Relaxed surfaces of LiTaMo3S8 (P63/mmc)

Miller indices refer to the conventional cell with roughly a = 6.4 Å, c = 13.2 Å. A slab's termination, or an adsorbate's site, needn't be the most stable one. Unless it was free, the lattice is the bulk crystal's, which may come from another functional.

A (0001) slab (4 Li, 12 Mo, 32 S and 4 Ta atoms), relaxed in r2SCAN:
52
Lattice="6.4591 0 0 0 11.1875 0 0 0 28.1657" pbc="T T F"
Li 0 0.003 7.788
S 0 1.903 9.207
S 3.23 1.873 9.22
S 1.597 4.651 9.205
S 4.862 4.651 9.205
S 0 7.445 9.227
S 3.23 7.471 9.208
S 1.645 10.234 9.209
S 4.814 10.234 9.209
Ta 0 -0.001 10.776
Mo 3.23 0.031 10.764
Mo 1.635 2.79 10.763
Mo 4.824 2.79 10.763
Mo 0 5.6 10.766
Ta 3.23 5.591 10.754
Mo 1.599 8.373 10.767
Mo 4.86 8.373 10.767
S 0 1.895 12.32
S 3.23 1.869 12.304
S 1.593 4.644 12.323
S 4.866 4.644 12.323
S 0 7.45 12.303
S 3.23 7.48 12.324
S 1.641 10.241 12.322
S 4.818 10.241 12.322
Li 0 0.007 14.089
Li 3.23 5.587 14.077
S 1.636 0.95 15.843
S 4.823 0.95 15.843
S 3.23 3.699 15.845
S 1.588 6.54 15.844
S 4.871 6.54 15.844
S 0 9.301 15.842
S 0 3.725 15.861
S 3.23 9.331 15.862
Ta 0 0.003 17.412
Mo 1.594 2.804 17.403
Mo 4.865 2.804 17.403
Mo 0 5.563 17.401
Ta 3.23 5.595 17.389
Mo 1.63 8.408 17.399
Mo 4.829 8.408 17.399
Mo 3.23 11.181 17.4
S 0 3.72 18.946
S 3.23 9.336 18.938
S 1.632 0.943 18.96
S 4.827 0.943 18.96
S 3.23 3.691 18.959
S 1.585 6.547 18.957
S 4.874 6.547 18.957
S 0 9.31 18.958
Li 3.23 5.591 20.377

A (11-22) slab (8 Li, 24 Mo, 64 S and 8 Ta atoms), relaxed in r2SCAN:
104
Lattice="11.1875 0 0 0 14.7546 0 0 0 26.5146" pbc="T T F"
S 5.695 9.591 6.76
S 10.04 9.498 6.854
S 11.005 2.613 6.964
S 6.652 2.596 7.094
Mo 7.826 9.323 7.537
Mo 8.864 2.116 7.617
S 3.68 0.271 8.089
S 1.787 7.299 8.071
S 7.353 7.201 8.263
S 9.323 14.729 8.29
Ta 5.46 1.517 8.834
Ta 0.012 8.698 8.76
Li 2.463 5.108 8.923
Mo 11.061 1.457 9.043
Mo 5.617 8.705 8.963
S 1.76 10.206 9.25
S 3.726 3.08 9.483
S 10.138 6.695 9.616
S 7.362 10.225 9.591
S 6.514 14.229 9.608
S 9.313 2.956 9.703
S 4.541 6.693 9.655
S 0.976 14.196 9.656
Mo 2.704 8.128 10.232
Mo 8.422 0.826 10.343
Mo 2.777 0.897 10.301
Mo 8.253 8.11 10.289
Li 0.345 11.772 10.504
Li 5.371 4.402 10.661
S 10.165 9.532 10.813
S 6.522 2.239 10.935
S 4.517 9.563 10.897
S 0.947 2.27 11.014
S 1.75 6.093 11.134
S 3.712 13.573 11.09
S 7.348 6.037 11.192
S 9.328 13.472 11.162
Mo 11.065 7.468 11.727
Ta 0.03 0.129 11.84
Mo 5.583 0.157 11.753
Ta 5.45 7.462 11.819
S 1.744 8.873 12.316
S 3.734 1.55 12.415
S 7.364 8.87 12.423
S 9.305 1.508 12.505
S 6.541 12.81 12.517
S 10.111 5.398 12.578
S 4.522 5.379 12.714
S 0.965 12.778 12.655
Mo 2.672 6.844 13.229
Li 5.533 10.54 13.191
Mo 2.814 14.238 13.23
Li 11.127 3.109 13.324
Mo 8.265 6.805 13.286
Mo 8.408 14.166 13.285
S 10.116 8.27 13.8
S 6.559 0.871 13.86
S 4.517 8.252 13.936
S 0.948 0.839 13.997
S 3.711 12.141 14.01
S 1.77 4.779 14.092
S 9.328 12.099 14.099
S 7.338 4.776 14.199
Ta 11.044 6.187 14.695
Ta 5.624 13.52 14.674
Mo 5.471 6.182 14.788
Mo 11.177 13.492 14.761
S 1.754 7.613 15.323
S 9.306 0.076 15.425
S 3.734 0.177 15.352
S 7.344 7.556 15.381
S 6.541 11.38 15.5
S 10.111 4.086 15.617
S 0.928 11.411 15.58
S 4.572 4.117 15.701
Li 10.965 9.247 15.853
Li 5.939 1.877 16.011
Mo 2.659 5.539 16.226
Mo 2.828 12.823 16.172
Mo 8.371 12.752 16.213
Mo 8.298 5.521 16.283
S 3.719 10.693 16.811
S 1.768 3.424 16.924
S 4.545 6.954 16.899
S 10.135 6.956 16.859
S 0.92 14.175 16.907
S 6.57 14.208 16.858
S 9.32 10.569 17.031
S 7.354 3.443 17.265
Mo 5.467 12.192 17.472
Mo 0.023 4.944 17.552
Li 8.057 8.541 17.592
Ta 11.054 12.132 17.681
Ta 5.606 4.951 17.754
S 3.729 13.675 18.225
S 1.76 6.448 18.251
S 7.381 6.35 18.444
S 9.274 13.378 18.426
Mo 3.27 11.533 18.897
Mo 2.232 4.326 18.978
S 1.058 11.053 19.42
S 5.412 11.036 19.55
S 4.446 4.151 19.66
S 0.101 4.058 19.755

A (10-11) slab (4 Li, 12 Mo, 32 S and 4 Ta atoms), relaxed in r2SCAN with the first 21 atoms held:
52
Lattice="6.4591 0 0 3.2295 14.3968 0 0 0 25.2085" pbc="T T F"
S 6.459 1.579 11.244
S 3.23 1.582 11.275
Ta 3.23 6.994 11.504
Mo 6.459 7.004 11.482
Mo 4.823 14.197 11.493
Mo 8.095 14.197 11.493
S 1.591 5.192 11.771
S 4.868 5.192 11.771
S 4.868 12.039 12.604
S 8.05 12.039 12.604
Li 3.23 10.05 12.792
S 4.868 8.061 12.981
S 8.05 8.061 12.981
S 1.639 0.511 13.814
S 4.82 0.511 13.814
Mo 1.636 5.903 14.092
Mo 4.823 5.903 14.092
Ta 3.23 13.106 14.081
Mo 6.459 13.096 14.103
S 3.23 4.125 14.341
S 6.459 4.121 14.31
S 8.038 9.033 7.123
S 4.902 9.467 7.279
S 4.848 1.648 7.55
S 4.758 14.131 7.507
Li 4.951 11.773 8.235
S 1.563 2.672 8.656
Ta 3.11 0.89 8.925
Mo 6.45 0.857 9.009
S 3.251 6.468 9.044
Mo 5.018 8.2 9.03
Mo 7.906 8.151 9.037
S 6.442 6.302 9.109
S 3.216 13.131 10.039
S 6.462 13.122 10.022
Li 2.998 4.072 10.129
S 3.231 9.232 10.343
S 6.469 9.277 10.515
S 6.464 10.91 15.08
S 3.234 10.958 15.382
Li 6.843 1.743 15.563
S 3.218 6.995 15.566
S 6.492 7.052 15.585
S 6.464 13.966 16.339
Mo 3.263 4.894 16.497
Ta 6.392 4.922 16.515
S 3.239 13.724 16.529
Mo 5.083 12.081 16.577
Mo 7.847 12.084 16.575
S 1.605 3.415 17.304
S 4.788 5.093 18.221
S 6.468 11.358 18.31

A (0001) slab (2 Li, 6 Mo, 16 S and 2 Ta atoms), relaxed in r2SCAN with the first 13 atoms held:
26
Lattice="6.4591 0 0 -3.2295 5.5937 0 0 0 26.4062" pbc="T T F"
Ta 0 0 10.766
Mo 3.23 0.024 10.766
Mo 1.636 2.785 10.766
Mo 4.823 2.785 10.766
S 0 1.892 12.323
S 3.23 1.865 12.308
S -1.591 4.648 12.323
S 1.591 4.648 12.323
Li 0 0 14.083
S 1.639 0.946 15.842
S 4.82 0.946 15.842
S 3.23 3.701 15.842
S 0 3.729 15.858
Li 0 0 7.837
S 0 1.899 9.203
S 3.23 1.865 9.219
S -1.585 4.644 9.203
S 1.585 4.644 9.203
Ta 0 0 17.409
Mo -1.604 2.803 17.389
Mo 1.604 2.803 17.389
Mo 0 5.581 17.389
S 1.636 0.944 18.945
S 4.823 0.944 18.945
S 0 3.729 18.926
S 3.23 3.705 18.945

A (10-12) slab (6 Li, 18 Mo, 48 S and 6 Ta atoms), relaxed in r2SCAN with the first 30 atoms held:
78
Lattice="6.4591 0 0 0 17.3533 0 0 0 27.7283" pbc="T T F"
S 1.591 4.58 11.726
S 4.868 4.58 11.726
S 0 0.423 11.825
S 3.23 0.417 11.856
Mo 1.636 2.189 12.146
Mo 4.823 2.189 12.146
Li 3.23 6.535 12.137
Mo 1.636 10.881 12.128
Mo 4.823 10.881 12.128
Li 0 15.211 12.137
S 0 12.646 12.449
S 3.23 12.653 12.418
S 1.591 8.49 12.548
S 4.868 8.49 12.548
S 0 2.803 13.832
S 3.23 2.774 13.844
S 1.639 15.946 13.995
S 4.82 15.946 13.995
Ta 0 0.393 14.275
Mo 3.23 0.409 14.257
Mo 0 9.054 14.294
Ta 3.23 9.07 14.275
S 1.591 10.87 14.556
S 4.868 10.87 14.556
S 0 6.689 14.707
S 3.23 6.66 14.718
S 1.639 0.974 16.002
S 4.82 0.974 16.002
S 0 14.164 16.132
S 3.23 14.17 16.101
S 0 15.613 6.542
S 0 7.61 7.001
S 3.23 4.446 7.501
S 3.229 15.807 7.456
S 0 4.16 7.615
Li 0.001 10.083 8.006
Mo 1.31 14.429 8.033
Mo 5.149 14.427 8.03
Mo 1.401 6.003 8.066
Mo 5.058 6.003 8.066
S 1.624 12.136 8.184
S 4.834 12.134 8.184
Li 3.23 0.605 8.505
S 3.23 6.571 9.581
S 1.629 2.25 9.695
S 4.83 2.25 9.695
S 0 6.432 9.892
Mo 0 4.028 10.013
Ta 3.23 4.085 9.974
Ta 0 12.656 10.018
Mo 3.23 12.684 10.01
S 1.617 14.532 10.319
S 4.844 14.533 10.317
S 0 10.245 10.443
S 3.23 10.318 10.416
Mo 1.587 7.26 16.391
Mo 4.874 7.262 16.392
Li 3.448 11.581 16.376
Mo 1.594 15.928 16.423
Mo 4.849 15.954 16.402
S 1.632 4.79 16.726
S 4.828 4.791 16.726
S 0.002 9.033 16.706
S 3.229 9.023 16.739
Li 6.451 2.522 17.355
S 0.003 16.534 18.103
S 3.219 16.542 18.134
S 4.915 12.359 18.178
Ta 0 5.349 18.421
Mo 3.23 5.459 18.411
Mo 6.435 14.201 18.496
Ta 3.376 14.172 18.554
S 1.605 7.149 18.884
S 4.855 7.149 18.885
S 6.458 3.493 19.652
S 1.62 13.108 19.683
S 3.227 4.072 19.978
S 4.95 14.813 20.214

A (10-11) slab (8 Li, 24 Mo, 64 S and 8 Ta atoms), relaxed in r2SCAN:
104
Lattice="12.9182 0 0 3.2295 14.3968 0 0 0 25.2085" pbc="T T F"
S 11.264 11.147 7.006
S 8.1 11.187 7.007
S 11.163 2.783 7.127
S 4.793 11.502 7.129
S 14.566 11.49 7.133
S 1.733 3.033 7.238
S 8.166 4.656 8.131
S 4.771 4.858 8.24
Li 3.214 13.018 8.334
Ta 12.848 2.945 8.731
Mo 9.721 3.098 8.91
S 12.944 8.616 8.945
S 6.421 8.657 8.92
Mo 8.249 10.301 8.916
Mo 11.119 10.28 8.923
Mo 4.67 10.369 8.95
Mo 3.282 3.223 8.967
Ta 6.409 3.33 8.999
S 9.673 8.423 9
S 3.226 8.497 9.028
Mo 14.686 10.355 8.953
S 12.937 0.853 9.712
S 6.454 1.087 9.712
S 9.635 0.982 9.787
S 3.311 1.058 9.758
Li 6.393 6.341 9.813
Li 12.953 6.339 10.128
S 6.477 11.405 10.224
S 12.886 11.387 10.233
S 9.688 11.425 10.398
S 3.214 11.472 10.44
S 12.912 3.865 10.918
S 9.763 3.841 11.088
Mo 1.631 2.023 11.235
Mo 11.308 1.995 11.242
S 3.186 3.873 11.156
S 6.483 3.974 11.209
Mo 4.851 2.101 11.304
Mo 8.09 2.083 11.29
Mo 9.677 9.145 11.39
Mo 3.225 9.198 11.405
Ta 6.457 9.176 11.399
Ta 12.904 9.168 11.412
S 8.056 7.342 11.568
S 11.284 7.341 11.565
S 4.809 7.381 11.625
S 14.569 7.379 11.634
S 4.861 14.238 12.289
S 14.533 14.219 12.306
S 8.113 14.284 12.293
S 11.282 14.276 12.301
Li 6.53 12.231 12.597
Li 12.847 12.216 12.611
S 4.845 10.227 12.903
S 8.095 10.171 12.907
S 11.264 10.162 12.916
S 14.516 10.209 12.92
S 1.579 2.671 13.574
S 4.864 2.709 13.644
S 8.092 2.708 13.64
S 11.339 2.669 13.584
Ta 3.244 0.882 13.797
Mo 6.47 0.905 13.819
Ta 9.69 0.874 13.81
Mo 12.923 0.852 13.804
Mo 11.297 7.949 13.904
Mo 8.058 7.967 13.919
S 9.665 6.076 14
Mo 14.517 8.027 13.973
Mo 4.84 8.055 13.966
S 6.384 6.209 14.121
S 12.962 6.177 14.052
S 3.235 6.185 14.291
S 3.245 12.974 14.768
S 9.689 13.022 14.811
S 12.901 13.042 14.984
S 6.491 13.06 14.976
Li 3.194 3.711 15.08
Li 9.755 3.709 15.395
S 6.513 9.068 15.421
S 9.694 8.964 15.497
S 12.837 8.992 15.451
S 3.21 9.197 15.497
S 6.475 1.627 16.208
S 12.922 1.553 16.18
Ta 9.739 6.72 16.21
Mo 12.866 6.827 16.242
S 3.203 1.434 16.263
S 9.726 1.393 16.288
Mo 6.427 6.952 16.298
Mo 4.691 14.091 16.256
Mo 11.128 14.145 16.292
Mo 14.708 14.077 16.259
Mo 8.258 14.166 16.286
Ta 3.299 7.105 16.477
Li 3.245 11.429 16.874
S 11.377 5.192 16.968
S 7.982 5.394 17.078
S 14.414 7.017 17.97
S 4.985 7.267 18.081
S 14.584 12.945 18.079
S 4.811 12.956 18.076
S 8.114 13.299 18.203
S 11.277 13.26 18.201

A (10-10) slab (4 Li, 12 Mo, 32 S and 4 Ta atoms), relaxed in r2SCAN with the first 22 atoms held:
52
Lattice="6.4591 0 0 0 13.2657 0 0 0 26.1152" pbc="T T F"
Li 3.23 0 11.179
Mo 0 3.316 11.203
Ta 3.23 3.316 11.179
Li 3.23 6.633 11.179
Mo 0 9.949 11.155
Ta 3.23 9.949 11.179
S 1.591 8.392 12.125
S 4.868 8.392 12.125
S 1.591 11.506 12.125
S 4.868 11.506 12.125
S 0 1.775 13.044
S 0 4.858 13.044
S 3.23 1.759 13.071
S 3.23 4.873 13.071
Mo 1.594 3.316 13.964
Mo 4.865 3.316 13.964
Mo 1.636 9.949 13.988
Mo 4.823 9.949 13.988
S 0 8.392 14.881
S 3.23 8.408 14.908
S 0 11.506 14.881
S 3.23 11.491 14.908
S 0 2.44 7.219
S 3.23 4.271 7.161
Mo 1.666 3.327 8.536
Mo 4.793 3.327 8.536
Mo 1.567 9.948 8.544
Mo 4.892 9.948 8.544
S 3.23 8.356 9.224
S 3.23 11.539 9.222
S 0 8.378 9.32
S 0 11.519 9.319
S 1.616 1.717 10.211
S 4.843 1.717 10.211
S 1.556 4.912 10.213
S 4.903 4.912 10.213
S 1.626 1.713 15.887
S 4.833 1.713 15.887
S 1.628 4.914 15.89
S 4.831 4.914 15.89
Mo 3.23 3.312 16.689
Mo 3.23 9.95 16.744
Ta 0 3.313 16.754
Ta 0 9.95 16.819
Li 0 6.845 16.876
Li 0 13.054 16.876
S 1.649 8.416 17.743
S 4.811 8.416 17.743
S 1.649 11.484 17.743
S 4.81 11.484 17.743
S 3.23 3.313 18.774
S 0 3.305 18.939
